Relaxed structures from a DFT study of the reaction O-AlMe(OiPr)* + O3 → O-Al(OiPr)(OOOMe)* (oxidant's insertion; following O-H* + AlMe2(OiPr) → O-AlMe(OiPr)* + CH4; the grafted Al is bonded to one O and one OH of the surface) on α-cristobalite SiO2(101) with 4.9 single silanols per nm²

They can include metastable forms and reference structures, such as a clean host or a free molecule. Learned potentials proposed many of the starting structures, and made any amorphous part.

A slab (AlC4H25O68Si32), relaxed in r2SCAN+rVV10 with the first 40 atoms held:
130
Lattice="12.8567 0 0 -2.0524 12.6918 0 0 0 25" pbc="T T F"
H 7.08 2.814 6
H 3.353 5.987 6
H -0.375 9.16 6
H 8.755 12.333 6
H 1.73 0.184 6.474
H 10.859 3.357 6.474
H 7.132 6.53 6.474
H 3.405 9.703 6.474
O 5.86 1.102 7.332
O 2.133 4.275 7.332
O 11.262 7.448 7.332
O 7.535 10.621 7.332
Si 6.589 2.542 7.355
Si 2.862 5.715 7.355
Si -0.866 8.888 7.355
Si 8.264 12.061 7.355
Si 2.254 0.294 7.843
O 9.266 0.518 7.774
Si 11.383 3.467 7.843
O 5.539 3.691 7.774
Si 7.656 6.64 7.843
O 1.812 6.864 7.774
Si 3.929 9.813 7.843
O 10.942 10.037 7.774
O 0 2.816 7.898
O 9.129 5.989 7.898
O 5.402 9.162 7.898
O 1.675 12.335 7.898
Si 5.232 0.017 8.345
O 2.383 1.84 8.29
Si 1.505 3.19 8.345
O 11.512 5.013 8.29
Si 10.634 6.363 8.345
O 7.785 8.186 8.29
Si 6.907 9.536 8.345
O 4.058 11.358 8.29
O 7.806 2.577 8.414
O 4.078 5.75 8.414
O 0.351 8.923 8.414
O 9.48 12.096 8.414
Si 1.646 8.062 8.849
Si 9.108 1.721 8.852
O 10.407 2.677 8.865
Si 5.378 4.891 8.852
O 6.678 5.85 8.862
O 2.952 9.017 8.864
Si 10.786 11.236 8.858
O -0.776 12.201 8.861
O 5.213 0.673 9.819
O 1.524 3.857 9.807
O 10.646 7.012 9.822
O 6.911 10.173 9.833
O 5.207 4.292 10.342
O 1.411 7.461 10.325
O 8.943 1.15 10.36
O 10.652 10.657 10.363
O 0.07 2.208 11.228
Si 0.843 3.632 11.244
Si 4.539 0.468 11.268
O 9.158 5.398 11.255
Si 9.974 6.798 11.267
O 5.464 8.556 11.312
Si 6.271 9.951 11.295
O 1.742 11.729 11.308
O 3.544 1.68 11.632
O -0.193 4.831 11.559
O 8.98 8.026 11.602
O 5.267 11.18 11.642
Si 1.925 7.677 11.845
Si 9.44 1.405 11.883
Si 5.665 4.537 11.877
Si -1.734 10.897 11.902
O 3.39 7.024 12.011
O 10.896 0.794 12.178
O 9.531 2.973 12.233
O 7.132 3.92 12.164
O 5.801 6.11 12.198
O 2.073 9.243 12.18
O -0.276 10.297 12.231
O -1.637 12.475 12.224
O 5.76 0.519 12.347
Si 12.457 1.162 12.381
O 1.996 3.683 12.368
Si 8.673 4.335 12.384
O 11.132 6.806 12.396
Si 4.905 7.444 12.362
O 7.437 9.995 12.415
Si 1.297 10.638 12.442
Si -0.401 5.935 12.729
Si 5.034 12.378 12.683
O 8.374 0.631 12.845
Si 3.303 2.817 12.78
O 4.597 3.793 12.832
O 0.878 6.919 12.824
Si 8.773 9.14 12.762
O 10.033 10.148 12.838
O -0.132 1.832 13.839
O 8.914 4.989 13.858
O 4.943 8.008 13.871
O 1.709 11.206 13.877
H 0.792 1.823 14.141
O -0.756 5.193 14.136
O 2.913 2.176 14.201
H 9.831 4.97 14.167
O 8.475 8.433 14.195
O 4.613 11.748 14.172
H -0.332 4.345 14.312
H 8.766 7.524 14.314
H 5.765 8.283 14.287
H 3.574 1.614 14.707
H 6.738 2.209 14.741
H 5.188 11.115 14.716
Al 2.9 11.791 14.953
H 5.453 3.305 15.261
O 4.651 0.722 15.446
C 6.189 2.579 15.61
O 5.462 10.011 15.781
O 4.01 9.699 15.993
C 5.506 1.443 16.35
H 6.895 3.093 16.265
O 3.359 10.878 16.416
H 6.272 0.75 16.726
H 7.092 10.518 16.829
C 6.057 10.254 17.052
H 3.887 2.599 17.161
C 4.674 1.931 17.52
H 5.551 11.078 17.555
H 6.017 9.344 17.652
H 4.208 1.091 18.035
H 5.293 2.479 18.233

A slab (AlC4H25O68Si32), relaxed in r2SCAN+rVV10 with the first 40 atoms held:
130
Lattice="12.8567 0 0 -2.0524 12.6918 0 0 0 25" pbc="T T F"
H 7.08 2.814 6
H 3.353 5.987 6
H -0.375 9.16 6
H 8.755 12.333 6
H 1.73 0.184 6.474
H 10.859 3.357 6.474
H 7.132 6.53 6.474
H 3.405 9.703 6.474
O 5.86 1.102 7.332
O 2.133 4.275 7.332
O 11.262 7.448 7.332
O 7.535 10.621 7.332
Si 6.589 2.542 7.355
Si 2.862 5.715 7.355
Si -0.866 8.888 7.355
Si 8.264 12.061 7.355
Si 2.254 0.294 7.843
O 9.266 0.518 7.774
Si 11.383 3.467 7.843
O 5.539 3.691 7.774
Si 7.656 6.64 7.843
O 1.812 6.864 7.774
Si 3.929 9.813 7.843
O 10.942 10.037 7.774
O 0 2.816 7.898
O 9.129 5.989 7.898
O 5.402 9.162 7.898
O 1.675 12.335 7.898
Si 5.232 0.017 8.345
O 2.383 1.84 8.29
Si 1.505 3.19 8.345
O 11.512 5.013 8.29
Si 10.634 6.363 8.345
O 7.785 8.186 8.29
Si 6.907 9.536 8.345
O 4.058 11.358 8.29
O 7.806 2.577 8.414
O 4.078 5.75 8.414
O 0.351 8.923 8.414
O 9.48 12.096 8.414
Si 5.378 4.891 8.85
Si 9.108 1.719 8.854
O 10.407 2.678 8.863
O 6.678 5.849 8.863
Si 1.652 8.065 8.853
O 2.953 9.022 8.863
Si 10.777 11.238 8.851
O -0.775 12.191 8.865
O 5.221 0.641 9.837
O 1.521 3.849 9.813
O 10.655 7.006 9.824
O 6.933 10.187 9.82
O 5.197 4.299 10.341
O 10.554 10.664 10.344
O 8.94 1.149 10.358
O 1.481 7.488 10.355
O 0.086 2.182 11.24
O 9.181 5.367 11.248
O 5.434 8.565 11.23
Si 4.569 0.448 11.302
Si 0.85 3.61 11.253
Si 9.977 6.777 11.263
Si 6.244 9.968 11.255
O 1.708 11.738 11.333
O 3.589 1.687 11.638
O -0.181 4.815 11.576
O 8.964 7.992 11.587
O 5.249 11.192 11.583
Si 9.414 1.376 11.892
Si 5.667 4.548 11.871
Si 1.93 7.721 11.893
Si 11.052 10.868 11.872
O -0.346 10.221 12.073
O 10.885 0.78 12.168
O 7.131 3.934 12.155
O 5.8 6.127 12.176
O 3.405 7.127 12.19
O -1.664 12.434 12.243
O 9.516 2.946 12.255
O 2.032 9.284 12.268
O 5.757 0.464 12.404
Si 12.443 1.136 12.383
O 2.009 3.668 12.373
Si 8.677 4.317 12.383
O 11.133 6.794 12.397
Si 4.965 7.492 12.355
O 7.397 9.967 12.393
Si 1.175 10.653 12.42
Si -0.398 5.927 12.734
Si 8.725 9.109 12.736
Si 5.025 12.301 12.745
O 8.357 0.597 12.838
Si 3.328 2.818 12.779
O 4.603 3.822 12.843
O 0.873 6.926 12.834
O 9.992 10.106 12.836
O -0.146 1.809 13.842
O 5.257 8.126 13.832
O 8.908 4.992 13.85
O 1.336 11.233 13.894
H 0.776 1.807 14.143
H 6.185 8.114 14.111
O 8.356 8.376 14.147
O 2.953 2.179 14.208
H 9.816 4.95 14.182
O -0.735 5.197 14.152
O 4.74 11.555 14.171
H -0.342 4.332 14.311
H 8.769 7.525 14.328
H 5.27 10.772 14.354
H 3.607 1.583 14.673
H 3.288 8.825 14.746
H 5.938 2.736 14.816
H 7.131 1.478 15.185
H 1.617 8.794 15.413
Al 1.946 11.687 15.405
O 4.579 0.595 15.47
C 6.395 2.158 15.619
C 2.677 8.893 15.645
O 2.947 10.21 16.172
H 6.918 2.85 16.282
C 5.349 1.378 16.394
H 3.005 8.163 16.38
O 0.949 11.128 16.792
H 4.653 2.082 16.867
H 4.592 12.465 16.999
O 2.029 10.413 17.367
C 5.967 0.496 17.46
H 3.15 12.65 18.023
H 6.544 1.098 18.164

A slab (AlC4H25O68Si32), relaxed in r2SCAN+rVV10 with the first 40 atoms held:
130
Lattice="12.8567 0 0 -2.0524 12.6918 0 0 0 25" pbc="T T F"
H 7.08 2.814 6
H 3.353 5.987 6
H -0.375 9.16 6
H 8.755 12.333 6
H 1.73 0.184 6.474
H 10.859 3.357 6.474
H 7.132 6.53 6.474
H 3.405 9.703 6.474
O 5.86 1.102 7.332
O 2.133 4.275 7.332
O 11.262 7.448 7.332
O 7.535 10.621 7.332
Si 6.589 2.542 7.355
Si 2.862 5.715 7.355
Si -0.866 8.888 7.355
Si 8.264 12.061 7.355
Si 2.254 0.294 7.843
O 9.266 0.518 7.774
Si 11.383 3.467 7.843
O 5.539 3.691 7.774
Si 7.656 6.64 7.843
O 1.812 6.864 7.774
Si 3.929 9.813 7.843
O 10.942 10.037 7.774
O 0 2.816 7.898
O 9.129 5.989 7.898
O 5.402 9.162 7.898
O 1.675 12.335 7.898
Si 5.232 0.017 8.345
O 2.383 1.84 8.29
Si 1.505 3.19 8.345
O 11.512 5.013 8.29
Si 10.634 6.363 8.345
O 7.785 8.186 8.29
Si 6.907 9.536 8.345
O 4.058 11.358 8.29
O 7.806 2.577 8.414
O 4.078 5.75 8.414
O 0.351 8.923 8.414
O 9.48 12.096 8.414
Si 9.108 1.719 8.854
O 10.407 2.678 8.863
Si 5.378 4.891 8.85
O 6.678 5.849 8.864
Si 1.652 8.065 8.853
O 2.953 9.022 8.863
Si 10.777 11.238 8.852
O -0.775 12.191 8.864
O 5.221 0.64 9.837
O 1.52 3.851 9.811
O 10.655 7.007 9.824
O 6.933 10.187 9.819
O 5.197 4.299 10.342
O 10.556 10.664 10.344
O 8.94 1.15 10.358
O 1.481 7.487 10.354
O 0.087 2.184 11.24
O 9.181 5.367 11.248
O 5.434 8.565 11.229
Si 4.568 0.449 11.303
Si 0.85 3.613 11.252
Si 9.977 6.778 11.263
Si 6.243 9.968 11.254
O 1.707 11.74 11.337
O 3.589 1.689 11.637
O -0.182 4.816 11.575
O 8.964 7.993 11.587
O 5.248 11.191 11.581
Si 9.414 1.376 11.892
Si 5.667 4.548 11.872
Si 1.93 7.721 11.893
Si 11.052 10.869 11.872
O -0.346 10.222 12.077
O 10.886 0.781 12.167
O 7.131 3.934 12.156
O 5.799 6.127 12.177
O 3.405 7.127 12.191
O -1.664 12.435 12.242
O 9.516 2.946 12.255
O 2.032 9.284 12.266
O 5.758 0.467 12.403
Si 12.443 1.137 12.383
O 2.011 3.675 12.368
Si 8.678 4.317 12.383
O 11.133 6.796 12.397
Si 4.965 7.492 12.355
O 7.396 9.968 12.392
Si 1.176 10.653 12.423
Si -0.398 5.928 12.734
Si 8.724 9.111 12.736
Si 5.025 12.301 12.744
O 8.358 0.595 12.837
Si 3.327 2.82 12.777
O 4.604 3.82 12.846
O 0.873 6.927 12.834
O 9.991 10.108 12.836
O -0.146 1.811 13.841
O 5.258 8.127 13.831
O 8.909 4.993 13.851
O 1.34 11.23 13.898
H 0.777 1.81 14.142
H 6.187 8.116 14.109
O 8.356 8.377 14.147
O 2.943 2.18 14.203
H 9.818 4.952 14.181
O -0.736 5.197 14.151
O 4.736 11.554 14.169
H -0.345 4.33 14.307
H 8.767 7.525 14.327
H 5.263 10.769 14.352
H 3.595 1.579 14.664
H 6.093 2.596 14.724
H 3.287 8.833 14.737
H 7.196 1.33 15.293
H 1.633 8.799 15.443
Al 1.959 11.689 15.404
O 4.574 0.603 15.461
C 6.465 2.078 15.608
C 2.698 8.901 15.65
H 6.973 2.807 16.242
O 2.975 10.22 16.169
C 5.33 1.418 16.369
H 3.044 8.173 16.378
H 4.644 2.193 16.733
O 0.976 11.125 16.8
H 4.438 12.497 17.194
O 2.071 10.429 17.372
C 5.823 0.598 17.544
H 4.993 0.147 18.088
H 6.385 1.227 18.237

A slab (AlC4H25O68Si32), relaxed in r2SCAN+rVV10 with the first 40 atoms held:
130
Lattice="12.8567 0 0 -2.0524 12.6918 0 0 0 25" pbc="T T F"
H 7.08 2.814 6
H 3.353 5.987 6
H -0.375 9.16 6
H 8.755 12.333 6
H 1.73 0.184 6.474
H 10.859 3.357 6.474
H 7.132 6.53 6.474
H 3.405 9.703 6.474
O 5.86 1.102 7.332
O 2.133 4.275 7.332
O 11.262 7.448 7.332
O 7.535 10.621 7.332
Si 6.589 2.542 7.355
Si 2.862 5.715 7.355
Si -0.866 8.888 7.355
Si 8.264 12.061 7.355
Si 2.254 0.294 7.843
O 9.266 0.518 7.774
Si 11.383 3.467 7.843
O 5.539 3.691 7.774
Si 7.656 6.64 7.843
O 1.812 6.864 7.774
Si 3.929 9.813 7.843
O 10.942 10.037 7.774
O 0 2.816 7.898
O 9.129 5.989 7.898
O 5.402 9.162 7.898
O 1.675 12.335 7.898
Si 5.232 0.017 8.345
O 2.383 1.84 8.29
Si 1.505 3.19 8.345
O 11.512 5.013 8.29
Si 10.634 6.363 8.345
O 7.785 8.186 8.29
Si 6.907 9.536 8.345
O 4.058 11.358 8.29
O 7.806 2.577 8.414
O 4.078 5.75 8.414
O 0.351 8.923 8.414
O 9.48 12.096 8.414
Si 9.102 1.719 8.852
O 10.407 2.67 8.867
Si 5.38 4.895 8.854
O 6.681 5.851 8.862
Si 1.65 8.063 8.851
O 2.953 9.02 8.863
Si 10.782 11.238 8.857
O -0.776 12.197 8.862
O 5.218 0.67 9.819
O 1.523 3.814 9.831
O 10.65 6.997 9.828
O 6.951 10.191 9.816
O 1.457 7.465 10.338
O 8.877 1.147 10.352
O 5.209 4.347 10.361
O 10.613 10.671 10.363
O 5.47 8.514 11.186
Si 6.267 9.92 11.24
Si 4.529 0.459 11.262
O 0.041 2.189 11.273
Si 0.854 3.592 11.28
O 9.217 5.327 11.265
Si 9.989 6.753 11.274
O 1.688 11.74 11.259
O 3.57 1.693 11.629
O -0.157 4.819 11.583
O 8.964 7.96 11.602
O 5.228 11.118 11.566
Si 9.377 1.337 11.88
Si 5.664 4.57 11.901
Si 1.928 7.713 11.868
Si 11.073 10.879 11.906
O 10.844 0.718 12.079
O 3.405 7.11 12.124
O 7.13 3.952 12.171
O 2.051 9.284 12.185
O -0.319 10.281 12.201
O 5.744 0.455 12.347
O 9.476 2.892 12.292
O 5.796 6.14 12.282
O -1.692 12.445 12.295
Si 12.377 1.129 12.388
O 1.995 3.624 12.419
Si 8.683 4.296 12.405
O 11.148 6.79 12.401
Si 4.945 7.505 12.35
O 7.405 9.945 12.387
Si 1.242 10.671 12.414
Si -0.38 5.929 12.743
Si 8.735 9.087 12.744
Si 4.989 12.272 12.657
O 8.336 0.517 12.837
Si 3.335 2.796 12.813
O 4.594 3.824 12.839
O 0.884 6.936 12.831
O 9.999 10.09 12.834
O 5.166 8.274 13.782
O 1.607 11.278 13.837
O 12.53 1.806 13.855
O 8.934 4.97 13.868
O 4.571 11.457 14.075
O 3.072 2.137 14.245
H 9.847 4.934 14.188
O -0.722 5.197 14.157
H 6.051 8.176 14.162
O 8.371 8.374 14.163
H 4.922 10.552 14.15
H -0.289 4.356 14.339
H 8.766 7.514 14.345
H 0.385 1.463 14.417
H 3.76 1.546 14.676
H 7.089 1.964 14.834
Al 2.833 11.597 15.023
H 5.778 3.106 15.158
O -1.042 11.702 15.267
O 4.854 0.606 15.354
O 1.473 0.175 15.519
C 6.455 2.382 15.618
O -0.411 10.726 15.747
H 3.306 9.289 16.011
C 5.66 1.292 16.316
H 7.095 2.91 16.327
C 3.123 10.287 16.423
H 6.361 0.572 16.764
H 4.049 2.553 16.979
H 2.248 10.2 17.072
H 3.975 10.528 17.066
C 4.762 1.845 17.409
H 4.201 1.04 17.887
H 5.349 2.362 18.17

A slab (AlC4H25O68Si32), relaxed in r2SCAN+rVV10 with the first 40 atoms held:
130
Lattice="12.8567 0 0 -2.0524 12.6918 0 0 0 25" pbc="T T F"
H 7.08 2.814 6
H 3.353 5.987 6
H -0.375 9.16 6
H 8.755 12.333 6
H 1.73 0.184 6.474
H 10.859 3.357 6.474
H 7.132 6.53 6.474
H 3.405 9.703 6.474
O 5.86 1.102 7.332
O 2.133 4.275 7.332
O 11.262 7.448 7.332
O 7.535 10.621 7.332
Si 6.589 2.542 7.355
Si 2.862 5.715 7.355
Si -0.866 8.888 7.355
Si 8.264 12.061 7.355
Si 2.254 0.294 7.843
O 9.266 0.518 7.774
Si 11.383 3.467 7.843
O 5.539 3.691 7.774
Si 7.656 6.64 7.843
O 1.812 6.864 7.774
Si 3.929 9.813 7.843
O 10.942 10.037 7.774
O 0 2.816 7.898
O 9.129 5.989 7.898
O 5.402 9.162 7.898
O 1.675 12.335 7.898
Si 5.232 0.017 8.345
O 2.383 1.84 8.29
Si 1.505 3.19 8.345
O 11.512 5.013 8.29
Si 10.634 6.363 8.345
O 7.785 8.186 8.29
Si 6.907 9.536 8.345
O 4.058 11.358 8.29
O 7.806 2.577 8.414
O 4.078 5.75 8.414
O 0.351 8.923 8.414
O 9.48 12.096 8.414
Si 9.108 1.721 8.852
O 10.407 2.677 8.865
Si 5.377 4.891 8.852
O 6.678 5.849 8.863
Si 1.65 8.063 8.852
O 2.952 9.02 8.863
Si 10.784 11.237 8.858
O -0.777 12.199 8.862
O 5.218 0.672 9.818
O 1.516 3.856 9.809
O 10.647 7.009 9.822
O 6.908 10.185 9.827
O 5.197 4.296 10.343
O 1.455 7.464 10.337
O 8.938 1.154 10.361
O 10.632 10.658 10.361
O 0.052 2.221 11.239
Si 0.832 3.642 11.247
Si 4.521 0.481 11.257
O 9.143 5.399 11.251
Si 9.96 6.799 11.261
O 5.425 8.57 11.265
Si 6.239 9.964 11.274
O 1.694 11.758 11.291
O 3.543 1.714 11.592
O -0.196 4.851 11.557
O 8.962 8.03 11.578
O 5.239 11.194 11.62
Si 9.419 1.408 11.889
Si 5.648 4.547 11.878
Si 1.916 7.714 11.87
Si 11.091 10.901 11.902
O 3.382 7.091 12.139
O 10.876 0.805 12.191
O 9.506 2.977 12.241
O 7.114 3.937 12.173
O 5.78 6.125 12.184
O 2.047 9.286 12.179
O -0.309 10.301 12.23
O -1.668 12.478 12.225
O 5.728 0.518 12.35
Si 12.438 1.171 12.389
O 1.987 3.695 12.371
Si 8.657 4.343 12.386
O 11.108 6.811 12.4
Si 4.925 7.481 12.368
O 7.401 9.992 12.401
Si 1.256 10.675 12.437
Si -0.415 5.952 12.729
Si 8.738 9.14 12.737
Si 5.006 12.379 12.68
O 8.349 0.628 12.84
Si 3.293 2.821 12.766
O 4.584 3.805 12.842
O 0.85 6.953 12.824
O 9.999 10.143 12.835
O -0.14 1.837 13.847
O 8.903 5.008 13.855
O 5.16 8.092 13.855
O 1.656 11.26 13.865
H 0.785 1.816 14.146
O -0.758 5.206 14.136
H 6.084 8.141 14.133
O 2.903 2.136 14.165
H 9.816 4.97 14.174
O 8.394 8.403 14.153
O 4.581 11.724 14.154
H -0.333 4.359 14.31
H 8.781 7.533 14.301
H 3.561 1.567 14.669
H 5.194 11.21 14.764
H 6.057 2.872 14.861
Al 2.869 11.778 14.958
H 7.195 1.564 15.231
O 4.63 0.707 15.464
C 6.474 2.26 15.664
H 6.732 9.046 16.206
O 3.233 10.576 16.22
O 5.591 10.689 16.23
H 7.015 2.917 16.349
C 5.364 1.524 16.394
H 3.972 3.176 16.358
H 4.979 8.713 16.387
C 5.804 9.356 16.692
O 4.352 11.191 16.859
C 4.401 2.476 17.078
H 5.804 0.865 17.15
H 3.587 1.924 17.55
H 4.922 3.048 17.846
H 5.931 9.366 17.773

A slab (AlC4H25O68Si32), relaxed in r2SCAN+rVV10 with the first 40 atoms held:
130
Lattice="12.8567 0 0 -2.0524 12.6918 0 0 0 25" pbc="T T F"
H 7.08 2.814 6
H 3.353 5.987 6
H -0.375 9.16 6
H 8.755 12.333 6
H 1.73 0.184 6.474
H 10.859 3.357 6.474
H 7.132 6.53 6.474
H 3.405 9.703 6.474
O 5.86 1.102 7.332
O 2.133 4.275 7.332
O 11.262 7.448 7.332
O 7.535 10.621 7.332
Si 6.589 2.542 7.355
Si 2.862 5.715 7.355
Si -0.866 8.888 7.355
Si 8.264 12.061 7.355
Si 2.254 0.294 7.843
O 9.266 0.518 7.774
Si 11.383 3.467 7.843
O 5.539 3.691 7.774
Si 7.656 6.64 7.843
O 1.812 6.864 7.774
Si 3.929 9.813 7.843
O 10.942 10.037 7.774
O 0 2.816 7.898
O 9.129 5.989 7.898
O 5.402 9.162 7.898
O 1.675 12.335 7.898
Si 5.232 0.017 8.345
O 2.383 1.84 8.29
Si 1.505 3.19 8.345
O 11.512 5.013 8.29
Si 10.634 6.363 8.345
O 7.785 8.186 8.29
Si 6.907 9.536 8.345
O 4.058 11.358 8.29
O 7.806 2.577 8.414
O 4.078 5.75 8.414
O 0.351 8.923 8.414
O 9.48 12.096 8.414
Si 9.108 1.721 8.852
O 10.407 2.677 8.865
Si 5.377 4.891 8.851
O 6.678 5.85 8.863
Si 1.65 8.063 8.852
O 2.952 9.021 8.863
Si 10.784 11.237 8.858
O -0.777 12.199 8.862
O 5.218 0.674 9.818
O 1.517 3.854 9.81
O 10.648 7.008 9.823
O 6.907 10.186 9.827
O 5.198 4.293 10.341
O 1.456 7.462 10.336
O 8.937 1.153 10.361
O 10.63 10.658 10.36
O 0.053 2.218 11.24
Si 0.833 3.638 11.248
Si 4.523 0.479 11.258
O 9.146 5.397 11.25
Si 9.963 6.796 11.262
O 5.428 8.568 11.264
Si 6.242 9.962 11.275
O 1.697 11.754 11.286
O 3.544 1.709 11.601
O -0.193 4.848 11.558
O 8.965 8.027 11.579
O 5.242 11.191 11.628
Si 9.42 1.406 11.889
Si 5.651 4.545 11.875
Si 1.919 7.711 11.869
Si 11.092 10.899 11.901
O 3.385 7.088 12.135
O 10.877 0.801 12.188
O 9.51 2.975 12.241
O 7.117 3.933 12.169
O 5.785 6.124 12.178
O 2.05 9.283 12.177
O -0.307 10.298 12.222
O -1.665 12.475 12.226
O 5.731 0.514 12.351
Si 12.438 1.168 12.389
O 1.986 3.69 12.374
Si 8.659 4.34 12.385
O 11.111 6.808 12.401
Si 4.928 7.477 12.365
O 7.405 9.989 12.4
Si 1.258 10.671 12.432
Si -0.412 5.949 12.73
Si 8.741 9.138 12.738
Si 5.008 12.377 12.685
O 8.35 0.628 12.842
Si 3.297 2.821 12.771
O 4.585 3.808 12.838
O 0.854 6.951 12.824
O 10.003 10.139 12.835
O -0.143 1.832 13.848
O 8.902 5.005 13.854
O 5.164 8.086 13.853
O 1.654 11.259 13.859
O -0.754 5.205 14.138
H 6.087 8.131 14.132
H 0.779 1.81 14.151
O 2.916 2.146 14.177
H 9.813 4.961 14.179
O 8.396 8.401 14.154
O 4.584 11.73 14.163
H -0.323 4.361 14.315
H 8.789 7.535 14.307
H 3.571 1.568 14.677
H 5.191 11.203 14.766
H 5.829 3.051 14.963
Al 2.865 11.768 14.959
H 7.051 1.776 15.072
O 4.626 0.694 15.47
C 6.35 2.382 15.65
H 6.722 9.026 16.217
O 3.22 10.547 16.203
O 5.576 10.664 16.237
H 6.929 2.988 16.349
C 5.36 1.508 16.402
H 4.969 8.687 16.381
H 3.811 3 16.564
C 5.789 9.33 16.695
O 4.332 11.159 16.859
H 5.909 0.845 17.078
C 4.373 2.326 17.213
H 3.667 1.674 17.727
H 5.907 9.336 17.778
H 4.9 2.925 17.958

A slab (AlC4H25O68Si32), relaxed in r2SCAN+rVV10 with the first 40 atoms held:
130
Lattice="12.8567 0 0 -2.0524 12.6918 0 0 0 25" pbc="T T F"
H 7.08 2.814 6
H 3.353 5.987 6
H -0.375 9.16 6
H 8.755 12.333 6
H 1.73 0.184 6.474
H 10.859 3.357 6.474
H 7.132 6.53 6.474
H 3.405 9.703 6.474
O 5.86 1.102 7.332
O 2.133 4.275 7.332
O 11.262 7.448 7.332
O 7.535 10.621 7.332
Si 6.589 2.542 7.355
Si 2.862 5.715 7.355
Si -0.866 8.888 7.355
Si 8.264 12.061 7.355
Si 2.254 0.294 7.843
O 9.266 0.518 7.774
Si 11.383 3.467 7.843
O 5.539 3.691 7.774
Si 7.656 6.64 7.843
O 1.812 6.864 7.774
Si 3.929 9.813 7.843
O 10.942 10.037 7.774
O 0 2.816 7.898
O 9.129 5.989 7.898
O 5.402 9.162 7.898
O 1.675 12.335 7.898
Si 5.232 0.017 8.345
O 2.383 1.84 8.29
Si 1.505 3.19 8.345
O 11.512 5.013 8.29
Si 10.634 6.363 8.345
O 7.785 8.186 8.29
Si 6.907 9.536 8.345
O 4.058 11.358 8.29
O 7.806 2.577 8.414
O 4.078 5.75 8.414
O 0.351 8.923 8.414
O 9.48 12.096 8.414
Si 9.108 1.721 8.851
O 10.407 2.678 8.865
Si 5.377 4.89 8.854
O 6.678 5.849 8.863
Si 1.65 8.063 8.852
O 2.952 9.021 8.863
Si 10.785 11.237 8.858
O -0.777 12.199 8.861
O 5.215 0.675 9.816
O 1.514 3.864 9.804
O 10.645 7.01 9.822
O 6.908 10.184 9.827
O 5.197 4.295 10.347
O 1.457 7.467 10.339
O 8.941 1.15 10.359
O 10.636 10.658 10.361
O 0.053 2.233 11.24
Si 0.829 3.656 11.243
Si 4.521 0.488 11.257
O 9.135 5.411 11.256
Si 9.956 6.808 11.261
O 5.425 8.572 11.27
Si 6.238 9.967 11.275
O 1.696 11.764 11.299
O 3.54 1.719 11.593
O -0.198 4.864 11.551
O 8.965 8.044 11.575
O 5.24 11.2 11.614
Si 9.422 1.411 11.885
Si 5.645 4.544 11.885
Si 1.916 7.721 11.873
Si -1.763 10.91 11.902
O 3.38 7.097 12.146
O 10.88 0.812 12.192
O 9.507 2.982 12.226
O 7.114 3.938 12.18
O 5.774 6.123 12.187
O 2.046 9.292 12.182
O -0.308 10.311 12.238
O -1.664 12.488 12.215
O 5.735 0.529 12.343
Si 12.441 1.181 12.389
O 1.991 3.719 12.359
Si 8.658 4.346 12.387
O 11.104 6.82 12.402
Si 4.924 7.482 12.373
O 7.399 10 12.402
Si 1.259 10.682 12.446
Si -0.419 5.961 12.727
Si 8.738 9.153 12.736
Si 5.009 12.385 12.675
O 8.353 0.632 12.837
Si 3.283 2.829 12.762
O 0.846 6.962 12.826
O 9.999 10.156 12.835
O 4.586 3.797 12.851
O -0.133 1.842 13.847
O 8.91 4.998 13.86
O 5.164 8.092 13.86
O 1.66 11.264 13.875
H 0.797 1.834 14.134
O -0.766 5.211 14.132
H 6.089 8.136 14.137
O 4.579 11.728 14.145
O 2.861 2.142 14.153
H 9.826 4.964 14.17
O 8.394 8.415 14.152
H -0.329 4.372 14.316
H 8.813 7.565 14.322
H 3.504 1.529 14.628
H 6.801 2.131 14.73
H 5.191 11.218 14.761
Al 2.875 11.809 14.955
O 4.616 0.749 15.398
C 6.712 1.924 15.798
H 7.288 1.027 16.039
H 4.73 2.692 15.953
C 5.255 1.759 16.192
H 6.724 9.065 16.194
O 3.235 10.619 16.232
O 5.595 10.714 16.225
H 7.155 2.764 16.338
H 4.971 8.744 16.39
C 5.803 9.381 16.687
O 4.362 11.226 16.861
C 5.07 1.465 17.668
H 5.939 9.392 17.767
H 4.012 1.341 17.902
H 5.6 0.555 17.951
H 5.461 2.289 18.269
